Relaxed structures from a DFT study of interstitial He at the coherent twin boundary on (111) in ZnTe (F-43m)

They can include metastable forms and reference structures, such as a clean host or a free molecule. Learned potentials proposed many of the starting structures, and made any amorphous part.

A guest at one site (HeTe120Zn120), relaxed in r2SCAN:
241
Lattice="12.9704 -7.4884 0 0 14.9769 0 0 0 35.3345" pbc="T T T"
Te 6.485 -3.745 2.63
Te 10.809 -3.743 2.63
Te 0.001 0.003 2.629
Te 4.323 0.001 2.629
Te 8.642 0.003 2.627
Te 2.162 3.745 2.632
Te 6.485 3.745 2.629
Te 10.809 3.745 2.63
Te 0.001 7.488 2.631
Te 4.324 7.488 2.629
Te 8.652 7.491 2.626
Te 2.162 11.229 2.627
Zn 8.648 -4.991 3.512
Zn 6.484 -1.249 3.512
Zn 10.804 -1.245 3.503
Zn 0.001 2.498 3.518
Zn 4.324 2.497 3.517
Zn 8.647 2.499 3.513
Zn 2.163 6.241 3.518
Zn 6.49 6.243 3.502
Zn 10.811 6.242 3.512
Zn -0.001 9.984 3.514
Zn 4.324 9.984 3.513
Zn 2.162 13.725 3.502
Te 6.507 6.25 6.149
Te 2.163 13.706 6.149
Te 8.649 -4.988 6.16
Te 6.482 -1.249 6.16
Te 10.791 -1.237 6.151
Te 0 2.496 6.163
Te 4.327 2.496 6.162
Te 8.647 2.498 6.16
Te 2.163 6.242 6.163
Te 10.814 6.242 6.16
Te -0.001 9.983 6.161
Te 4.326 9.98 6.16
Zn 10.81 -6.238 7.049
Zn 12.938 -2.477 7.04
Zn 2.165 1.208 7.039
Zn 6.486 1.248 7.047
Zn 4.359 5.013 7.042
Zn 2.162 8.736 7.049
Zn 6.491 8.741 7.05
Zn 8.641 -2.494 7.051
Zn 10.806 1.254 7.052
Zn 8.656 4.993 7.05
Zn 12.968 4.987 7.052
Zn 4.327 12.473 7.05
He 2.164 3.744 8.164
Te 10.812 -6.239 9.705
Te 8.643 -2.495 9.708
Te 12.94 -2.478 9.714
Te 2.163 1.211 9.713
Te 6.486 1.248 9.705
Te 10.805 1.251 9.708
Te 4.356 5.009 9.715
Te 8.653 4.994 9.707
Te 2.163 8.734 9.706
Te 6.49 8.739 9.707
Te 0 12.475 9.708
Te 4.325 12.474 9.707
Zn 8.651 -4.992 10.595
Zn 6.482 -1.247 10.594
Zn 10.789 -1.237 10.61
Zn 0.008 2.501 10.583
Zn 4.318 2.497 10.582
Zn 8.644 2.498 10.595
Zn 2.163 6.231 10.583
Zn 10.813 6.243 10.594
Zn 6.507 6.252 10.609
Zn 0.001 9.98 10.595
Zn 4.325 9.979 10.595
Zn 2.163 13.705 10.609
Te 8.649 -4.992 13.24
Te 6.485 -1.248 13.239
Te 0.002 2.496 13.232
Te 4.323 2.496 13.232
Te 8.646 2.496 13.24
Te 2.163 6.238 13.233
Te 6.491 6.243 13.249
Te 10.81 6.24 13.239
Te 0.001 9.983 13.24
Te 4.325 9.983 13.24
Te 2.163 13.723 13.249
Te 10.805 -1.246 13.25
Zn 6.486 -3.744 14.122
Zn 10.811 -3.746 14.121
Zn 0 0.001 14.12
Zn 4.324 0.002 14.121
Zn 8.643 0.002 14.127
Zn 2.163 3.744 14.12
Zn 6.483 3.743 14.121
Zn 10.809 3.743 14.122
Zn 0.004 7.487 14.122
Zn 4.322 7.487 14.121
Zn 8.652 7.491 14.127
Zn 2.162 11.227 14.127
Te 6.485 -3.744 16.769
Te 10.809 -3.745 16.769
Te 0 0.001 16.768
Te 4.323 0.001 16.769
Te 8.645 0.001 16.773
Te 2.161 3.744 16.768
Te 6.484 3.744 16.769
Te 10.808 3.744 16.769
Te 0 7.488 16.77
Te 4.323 7.488 16.769
Te 8.649 7.489 16.773
Te 2.162 11.23 16.773
Zn 10.81 -6.24 17.654
Zn 4.323 -2.496 17.651
Zn 8.647 -2.497 17.651
Zn 2.161 1.248 17.652
Zn 6.483 1.249 17.655
Zn 10.808 1.248 17.652
Zn 0 4.992 17.652
Zn 4.322 4.992 17.652
Zn 8.646 4.991 17.651
Zn 2.162 8.734 17.655
Zn 6.484 8.736 17.651
Zn -0.001 12.481 17.651
Te 10.809 -6.24 20.301
Te 4.323 -2.496 20.299
Te 8.646 -2.496 20.299
Te 2.161 1.248 20.299
Te 6.484 1.249 20.301
Te 10.808 1.248 20.299
Te 0 4.992 20.3
Te 4.323 4.992 20.3
Te 8.646 4.992 20.299
Te 2.161 8.736 20.301
Te 6.484 8.737 20.299
Te -0.001 12.481 20.299
Zn 8.646 -4.992 21.181
Zn 2.161 -1.248 21.181
Zn 6.485 -1.248 21.182
Zn 10.808 -1.248 21.181
Zn 0 2.496 21.182
Zn 4.322 2.496 21.183
Zn 8.646 2.496 21.182
Zn 2.161 6.24 21.183
Zn 6.484 6.24 21.181
Zn 10.808 6.24 21.181
Zn -0.001 9.985 21.182
Zn 4.323 9.985 21.182
Te 8.646 -4.992 23.828
Te 2.161 -1.248 23.828
Te 6.484 -1.248 23.829
Te 10.808 -1.248 23.828
Te -0.001 2.497 23.829
Te 4.323 2.497 23.829
Te 8.646 2.497 23.829
Te 2.161 6.241 23.829
Te 6.484 6.241 23.828
Te 10.808 6.241 23.828
Te -0.001 9.985 23.829
Te 4.323 9.985 23.829
Zn 6.484 -3.744 24.716
Zn 10.808 -3.744 24.716
Zn -0.001 0 24.716
Zn 4.323 0 24.716
Zn 8.646 0 24.716
Zn 2.161 3.745 24.716
Zn 6.484 3.745 24.716
Zn 10.808 3.745 24.716
Zn -0.001 7.489 24.716
Zn 4.323 7.489 24.716
Zn 8.646 7.489 24.716
Zn 2.161 11.233 24.716
Te 6.485 -3.743 27.373
Te 10.808 -3.743 27.373
Te 0 0.001 27.373
Te 4.323 0.001 27.373
Te 8.647 0.001 27.373
Te 2.161 3.745 27.373
Te 6.485 3.745 27.373
Te 10.808 3.745 27.373
Te 0 7.49 27.373
Te 4.323 7.49 27.373
Te 8.647 7.489 27.373
Te 2.161 11.234 27.373
Zn 8.647 -4.991 28.259
Zn 2.161 -1.247 28.26
Zn 6.485 -1.247 28.259
Zn 10.808 -1.247 28.26
Zn 0 2.497 28.259
Zn 4.323 2.497 28.259
Zn 8.647 2.497 28.259
Zn 2.162 6.241 28.259
Zn 6.485 6.242 28.259
Zn 10.808 6.241 28.259
Zn 0 9.986 28.26
Zn 4.323 9.986 28.259
Te 8.647 -4.991 30.905
Te 2.161 -1.247 30.905
Te 6.485 -1.247 30.905
Te 10.808 -1.247 30.905
Te 0 2.498 30.904
Te 4.323 2.497 30.904
Te 8.647 2.497 30.905
Te 2.161 6.241 30.904
Te 6.485 6.241 30.905
Te 10.808 6.241 30.905
Te 0 9.986 30.905
Te 4.323 9.986 30.905
Zn 10.809 -6.239 31.786
Zn 4.323 -2.495 31.787
Zn 8.647 -2.495 31.787
Zn 2.161 1.25 31.787
Zn 6.484 1.249 31.785
Zn 10.808 1.249 31.788
Zn 0 4.993 31.787
Zn 4.323 4.993 31.786
Zn 8.647 4.993 31.787
Zn 2.161 8.737 31.786
Zn 6.485 8.738 31.787
Zn 0 12.482 31.787
Te 10.81 -6.239 34.433
Te 4.323 -2.495 34.435
Te 8.647 -2.495 34.434
Te 2.161 1.25 34.434
Te 6.484 1.25 34.432
Te 10.808 1.249 34.435
Te 0 4.993 34.434
Te 4.323 4.993 34.434
Te 8.647 4.993 34.434
Te 2.161 8.736 34.433
Te 6.485 8.737 34.434
Te 0 12.481 34.435
Zn 6.485 -3.743 35.317
Zn 10.809 -3.743 35.317
Zn 0 0.001 35.317
Zn 4.323 0.001 35.316
Zn 8.645 0.002 35.314
Zn 2.162 3.745 35.319
Zn 6.485 3.745 35.316
Zn 10.808 3.745 35.318
Zn 0 7.489 35.318
Zn 4.323 7.489 35.316
Zn 8.649 7.49 35.314
Zn 2.161 11.231 35.315

A guest at one site (HeTe120Zn120), relaxed in r2SCAN:
241
Lattice="12.9704 -7.4884 0 0 14.9769 0 0 0 35.3345" pbc="T T T"
Te 6.485 -3.738 2.63
Te 10.804 -3.736 2.627
Te 0.001 0.005 2.63
Te 4.323 0.006 2.633
Te 8.646 0.005 2.63
Te 2.162 3.749 2.63
Te 6.485 3.749 2.63
Te 10.813 3.752 2.627
Te 0 7.494 2.63
Te 4.323 7.489 2.627
Te 8.647 7.494 2.63
Te 2.162 11.239 2.63
Zn 8.645 -4.987 3.513
Zn 12.967 -4.985 3.502
Zn 2.162 -1.243 3.518
Zn 6.485 -1.243 3.518
Zn 10.808 -1.241 3.513
Zn 4.324 2.502 3.518
Zn 8.651 2.504 3.502
Zn 2.16 6.245 3.513
Zn 6.487 6.245 3.513
Zn 10.809 6.248 3.513
Zn 0.002 9.99 3.513
Zn 4.324 9.986 3.502
Te 12.95 -4.975 6.15
Te 8.667 2.513 6.15
Te 4.323 9.966 6.15
Te 8.643 -4.986 6.16
Te 2.161 -1.243 6.164
Te 6.486 -1.243 6.164
Te 10.806 -1.239 6.16
Te 4.323 2.502 6.164
Te 2.16 6.242 6.16
Te 6.487 6.242 6.16
Te 10.811 6.249 6.16
Te 0.004 9.99 6.16
Zn 8.646 -2.49 7.047
Zn 2.126 1.274 7.041
Zn 6.521 1.274 7.041
Zn 4.324 4.996 7.047
Zn 4.324 12.445 7.041
Zn 0.001 12.487 7.047
Zn 10.801 -6.234 7.051
Zn 12.966 -2.484 7.051
Zn 10.816 1.255 7.051
Zn 8.652 5.004 7.051
Zn 2.159 8.735 7.051
Zn 6.488 8.735 7.051
He 4.323 0.006 8.162
Te 10.802 -6.232 9.707
Te 8.645 -2.49 9.705
Te 12.965 -2.486 9.707
Te 2.13 1.272 9.714
Te 6.517 1.272 9.714
Te 10.815 1.256 9.707
Te 4.323 4.996 9.705
Te 8.652 5.002 9.707
Te 2.161 8.735 9.707
Te 6.486 8.735 9.707
Te 4.323 12.45 9.714
Te 0.001 12.487 9.705
Zn 8.642 -4.985 10.594
Zn 12.949 -4.975 10.608
Zn 2.168 -1.239 10.582
Zn 6.479 -1.239 10.582
Zn 10.804 -1.239 10.594
Zn 4.323 2.494 10.582
Zn 8.667 2.514 10.608
Zn 2.161 6.241 10.594
Zn 6.486 6.241 10.594
Zn 10.813 6.249 10.594
Zn 0.005 9.992 10.594
Zn 4.323 9.966 10.608
Te 8.645 -4.986 13.239
Te 12.965 -4.984 13.249
Te 2.163 -1.242 13.232
Te 6.484 -1.242 13.232
Te 10.807 -1.242 13.239
Te 4.323 2.5 13.232
Te 8.652 2.505 13.249
Te 2.161 6.244 13.239
Te 6.485 6.244 13.239
Te 10.81 6.247 13.239
Te 0.001 9.991 13.239
Te 4.323 9.984 13.249
Zn 6.485 -3.736 14.121
Zn 10.804 -3.736 14.127
Zn 0.002 0.004 14.121
Zn 4.323 0.006 14.119
Zn 8.644 0.004 14.121
Zn 2.164 3.748 14.121
Zn 6.483 3.748 14.121
Zn 10.813 3.752 14.127
Zn 0 7.494 14.121
Zn 4.323 7.488 14.127
Zn 8.647 7.494 14.121
Zn 2.162 11.241 14.121
Te 6.485 -3.738 16.769
Te 10.807 -3.738 16.773
Te 0.001 0.005 16.769
Te 4.323 0.006 16.767
Te 8.646 0.005 16.769
Te 2.162 3.749 16.769
Te 6.484 3.749 16.769
Te 10.81 3.751 16.773
Te 0 7.494 16.769
Te 4.323 7.492 16.773
Te 8.647 7.494 16.769
Te 2.162 11.239 16.769
Zn 10.809 -6.235 17.651
Zn 4.323 -2.49 17.651
Zn 8.645 -2.49 17.654
Zn 2.162 1.253 17.651
Zn 6.484 1.253 17.651
Zn 10.808 1.253 17.651
Zn 0.001 4.998 17.651
Zn 4.323 4.996 17.654
Zn 8.646 4.998 17.651
Zn 2.161 8.743 17.651
Zn 6.485 8.743 17.651
Zn 0.001 12.487 17.654
Te 10.809 -6.235 20.299
Te 4.323 -2.49 20.299
Te 8.646 -2.49 20.301
Te 2.162 1.254 20.299
Te 6.485 1.254 20.299
Te 10.808 1.254 20.299
Te 0 4.998 20.299
Te 4.323 4.998 20.301
Te 8.647 4.998 20.299
Te 2.162 8.743 20.299
Te 6.485 8.743 20.299
Te 0 12.487 20.301
Zn 8.647 -4.987 21.181
Zn 2.162 -1.242 21.182
Zn 6.485 -1.242 21.182
Zn 10.809 -1.242 21.181
Zn 0 2.502 21.181
Zn 4.323 2.501 21.182
Zn 8.647 2.502 21.181
Zn 2.162 6.246 21.181
Zn 6.485 6.246 21.181
Zn 10.808 6.246 21.181
Zn 0 9.99 21.181
Zn 4.323 9.991 21.181
Te 8.647 -4.987 23.828
Te 2.162 -1.242 23.829
Te 6.485 -1.242 23.829
Te 10.809 -1.242 23.828
Te 0 2.502 23.828
Te 4.323 2.502 23.829
Te 8.647 2.502 23.828
Te 2.162 6.246 23.828
Te 6.485 6.246 23.828
Te 10.809 6.246 23.828
Te 0 9.99 23.828
Te 4.323 9.991 23.828
Zn 6.485 -3.738 24.716
Zn 10.809 -3.738 24.716
Zn 0 0.006 24.716
Zn 4.323 0.006 24.716
Zn 8.647 0.006 24.716
Zn 10.808 3.75 24.716
Zn 2.162 3.75 24.716
Zn 6.485 3.75 24.716
Zn 0 7.494 24.716
Zn 4.323 7.494 24.716
Zn 8.647 7.494 24.716
Zn 2.162 11.238 24.716
Te 6.485 -3.739 27.373
Te 10.809 -3.739 27.373
Te 0 0.006 27.373
Te 4.324 0.006 27.373
Te 8.647 0.006 27.373
Te 10.809 3.75 27.373
Te 2.162 3.75 27.373
Te 6.485 3.75 27.373
Te 0 7.494 27.373
Te 4.324 7.494 27.373
Te 8.647 7.494 27.373
Te 2.162 11.238 27.373
Zn 8.647 -4.987 28.259
Zn 2.162 -1.242 28.259
Zn 6.485 -1.242 28.259
Zn 10.809 -1.242 28.259
Zn 0 2.502 28.26
Zn 4.324 2.502 28.259
Zn 8.647 2.502 28.26
Zn 2.162 6.246 28.259
Zn 6.485 6.246 28.259
Zn 10.809 6.246 28.259
Zn 0 9.99 28.259
Zn 4.324 9.991 28.26
Te 8.647 -4.987 30.905
Te 2.162 -1.242 30.904
Te 6.485 -1.242 30.904
Te 10.809 -1.242 30.905
Te 0 2.502 30.905
Te 4.324 2.502 30.904
Te 8.647 2.502 30.905
Te 2.162 6.246 30.905
Te 6.485 6.246 30.905
Te 10.809 6.246 30.905
Te 0 9.99 30.905
Te 4.324 9.991 30.905
Zn 10.809 -6.235 31.787
Zn 4.324 -2.49 31.787
Zn 8.647 -2.49 31.786
Zn 2.162 1.254 31.787
Zn 6.485 1.254 31.787
Zn 10.809 1.254 31.787
Zn 0 4.998 31.787
Zn 4.324 4.998 31.786
Zn 8.647 4.998 31.787
Zn 2.162 8.742 31.787
Zn 6.485 8.742 31.787
Zn 0 12.487 31.786
Te 10.809 -6.235 34.434
Te 4.324 -2.49 34.435
Te 8.646 -2.49 34.433
Te 2.162 1.253 34.435
Te 6.485 1.253 34.435
Te 10.809 1.254 34.434
Te 0 4.998 34.434
Te 4.324 4.997 34.433
Te 8.647 4.998 34.434
Te 2.162 8.742 34.434
Te 6.485 8.742 34.434
Te 0.001 12.487 34.433
Zn 6.485 -3.738 35.317
Zn 10.807 -3.738 35.315
Zn 0.001 0.006 35.317
Zn 4.324 0.006 35.321
Zn 8.647 0.006 35.317
Zn 2.162 3.75 35.317
Zn 6.485 3.75 35.317
Zn 10.81 3.751 35.315
Zn 0 7.494 35.317
Zn 4.324 7.492 35.315
Zn 8.647 7.494 35.317
Zn 2.162 11.239 35.317

A guest at one site (HeTe120Zn120), relaxed in r2SCAN:
241
Lattice="12.9704 -7.4884 0 0 14.9769 0 0 0 35.3345" pbc="T T T"
He 2.162 1.249 1.746
Te 10.811 -3.745 2.631
Te 8.661 -0.004 2.63
Te 12.968 0.014 2.629
Te 6.483 3.743 2.63
Te 10.798 3.735 2.63
Te 4.327 7.503 2.629
Te 8.634 7.485 2.629
Te 2.162 11.236 2.63
Te 6.496 11.223 2.63
Te 4.38 -0.032 2.653
Te 2.162 3.81 2.653
Te 12.914 7.456 2.653
Zn 6.529 -1.273 3.533
Zn 2.162 -1.243 3.512
Zn 10.819 -1.25 3.515
Zn 0.005 2.494 3.512
Zn 4.32 2.494 3.512
Zn 8.64 2.489 3.515
Zn 12.968 2.507 3.515
Zn 6.476 6.238 3.515
Zn 10.765 6.216 3.532
Zn 2.162 6.292 3.532
Zn 4.327 9.995 3.515
Zn 8.654 9.978 3.515
Te 8.649 -4.994 6.162
Te 6.494 -1.252 6.174
Te 2.162 -1.247 6.162
Te 10.811 -1.248 6.162
Te 0.001 2.497 6.162
Te 4.324 2.496 6.162
Te 8.646 2.495 6.162
Te 6.483 6.24 6.162
Te 10.801 6.236 6.173
Te 2.162 6.251 6.173
Te 0 9.987 6.162
Te 4.325 9.987 6.162
Zn 10.809 1.249 7.05
Zn 6.486 8.737 7.05
Zn 10.81 -6.24 7.051
Zn 4.324 -2.495 7.051
Zn 8.655 -2.5 7.057
Zn 2.162 1.249 7.05
Zn 6.485 1.248 7.051
Zn 0.001 4.992 7.051
Zn 4.323 4.992 7.051
Zn 8.64 4.989 7.057
Zn 2.162 8.745 7.057
Zn 0 12.482 7.051
Te 10.809 -6.24 9.708
Te 4.324 -2.495 9.708
Te 8.65 -2.497 9.712
Te 2.162 1.248 9.707
Te 6.485 1.248 9.708
Te 10.809 1.249 9.707
Te 0.001 4.993 9.708
Te 4.323 4.993 9.707
Te 8.644 4.991 9.712
Te 2.162 8.74 9.712
Te 6.485 8.737 9.707
Te 0 12.482 9.708
Zn 8.648 -4.994 10.595
Zn 2.162 -1.247 10.594
Zn 6.486 -1.248 10.594
Zn 10.811 -1.247 10.595
Zn 0.001 2.496 10.594
Zn 4.323 2.496 10.594
Zn 8.646 2.495 10.595
Zn 12.969 2.498 10.595
Zn 2.162 6.242 10.594
Zn 6.483 6.241 10.595
Zn 10.808 6.24 10.594
Zn 4.325 9.987 10.595
Te 8.647 -4.992 13.24
Te 2.162 -1.247 13.239
Te 6.486 -1.248 13.239
Te 10.81 -1.247 13.24
Te 0 2.497 13.239
Te 4.324 2.497 13.239
Te 8.647 2.496 13.24
Te 2.162 6.241 13.239
Te 6.485 6.241 13.24
Te 10.809 6.241 13.239
Te 0 9.986 13.24
Te 4.324 9.986 13.24
Zn 6.486 -3.743 14.121
Zn 10.809 -3.744 14.121
Zn 0 0.001 14.121
Zn 4.324 0 14.121
Zn 8.647 0 14.121
Zn 2.162 3.745 14.121
Zn 6.485 3.745 14.121
Zn 10.808 3.745 14.121
Zn 0.001 7.489 14.121
Zn 4.323 7.489 14.121
Zn 8.647 7.488 14.121
Zn 2.162 11.234 14.121
Te 6.486 -3.743 16.768
Te 10.809 -3.744 16.768
Te 0 0.001 16.768
Te 4.324 0.001 16.768
Te 8.647 0 16.768
Te 2.162 3.745 16.768
Te 6.485 3.745 16.768
Te 10.809 3.745 16.768
Te 0.001 7.489 16.768
Te 4.323 7.489 16.768
Te 8.647 7.489 16.768
Te 2.162 11.234 16.768
Zn 10.809 -6.24 17.65
Zn 4.324 -2.495 17.65
Zn 2.162 1.249 17.649
Zn 6.485 1.249 17.65
Zn 10.809 1.249 17.649
Zn 0 4.993 17.65
Zn 4.324 4.993 17.65
Zn 8.647 4.993 17.65
Zn 2.162 8.737 17.65
Zn 6.485 8.737 17.649
Zn 0 12.481 17.65
Zn 8.647 -2.496 17.65
Te 10.809 -6.24 20.297
Te 4.324 -2.495 20.297
Te 8.647 -2.496 20.297
Te 2.162 1.249 20.296
Te 6.485 1.249 20.297
Te 10.809 1.249 20.296
Te 0 4.993 20.297
Te 4.324 4.993 20.297
Te 8.647 4.993 20.297
Te 2.162 8.738 20.297
Te 6.485 8.737 20.296
Te 0 12.481 20.297
Zn 8.647 -4.992 21.178
Zn 2.162 -1.247 21.178
Zn 6.486 -1.248 21.178
Zn 10.809 -1.247 21.178
Zn 0 2.497 21.178
Zn 4.324 2.497 21.178
Zn 8.647 2.496 21.178
Zn 2.162 6.241 21.178
Zn 6.485 6.241 21.178
Zn 10.808 6.241 21.178
Zn 0 9.985 21.178
Zn 4.324 9.985 21.178
Te 8.646 -4.992 23.824
Te 2.162 -1.248 23.824
Te 6.486 -1.248 23.825
Te 10.809 -1.246 23.824
Te 0 2.497 23.824
Te 4.324 2.497 23.824
Te 8.648 2.496 23.824
Te 2.162 6.242 23.825
Te 6.485 6.242 23.824
Te 10.808 6.241 23.825
Te -0.001 9.985 23.824
Te 4.324 9.985 23.824
Zn 6.485 -3.744 24.713
Zn 10.807 -3.743 24.709
Zn 0 0 24.711
Zn 4.324 0 24.711
Zn 8.647 0.001 24.713
Zn 2.162 3.745 24.711
Zn 6.487 3.746 24.709
Zn 10.809 3.745 24.713
Zn 0 7.489 24.713
Zn 4.324 7.489 24.713
Zn 8.647 7.489 24.713
Zn 2.162 11.232 24.709
Te 6.485 -3.743 27.37
Te 10.805 -3.741 27.365
Te 0 0 27.367
Te 4.324 0 27.367
Te 8.647 0.001 27.37
Te 2.162 3.745 27.367
Te 6.489 3.747 27.365
Te 10.81 3.745 27.37
Te 0 7.489 27.37
Te 4.324 7.488 27.37
Te 8.648 7.49 27.37
Te 2.162 11.229 27.365
Zn 12.967 -4.989 28.246
Zn 4.328 2.499 28.246
Zn 2.162 13.725 28.246
Zn 8.647 -4.991 28.257
Zn 6.485 -1.247 28.257
Zn 10.809 -1.247 28.257
Zn 8.648 2.497 28.257
Zn 2.162 6.241 28.256
Zn 6.486 6.242 28.257
Zn 10.809 6.241 28.257
Zn 0 9.985 28.257
Zn 4.324 9.985 28.257
Te 8.647 -4.991 30.902
Te 12.963 -4.987 30.889
Te 6.485 -1.247 30.902
Te 10.808 -1.247 30.902
Te 4.331 2.501 30.889
Te 8.648 2.497 30.902
Te 2.162 6.241 30.902
Te 6.486 6.241 30.902
Te 10.809 6.241 30.902
Te 0 9.985 30.902
Te 4.324 9.985 30.902
Te 2.162 13.721 30.889
Zn 2.162 1.249 31.73
Zn 10.808 -6.24 31.785
Zn 4.324 -2.496 31.785
Zn 8.647 -2.495 31.785
Zn 6.486 1.248 31.785
Zn 10.809 1.249 31.785
Zn 0 4.994 31.785
Zn 4.324 4.994 31.785
Zn 8.647 4.993 31.785
Zn 2.162 8.737 31.785
Zn 6.485 8.737 31.785
Zn 0 12.481 31.785
Te 10.809 -6.24 34.433
Te 4.324 -2.496 34.433
Te 8.648 -2.496 34.433
Te 2.162 1.249 34.363
Te 6.486 1.249 34.433
Te 10.809 1.249 34.432
Te 0 4.993 34.433
Te 4.324 4.993 34.433
Te 8.647 4.993 34.433
Te 2.162 8.737 34.433
Te 6.485 8.737 34.432
Te 0 12.481 34.433
Zn 6.486 -3.743 35.315
Zn 10.809 -3.744 35.317
Zn 0.003 0.002 35.319
Zn 4.321 0.002 35.319
Zn 8.647 0 35.315
Zn 2.162 3.742 35.319
Zn 6.485 3.745 35.317
Zn 10.808 3.745 35.315
Zn 0.001 7.489 35.315
Zn 4.323 7.489 35.315
Zn 8.647 7.488 35.315
Zn 2.162 11.233 35.317
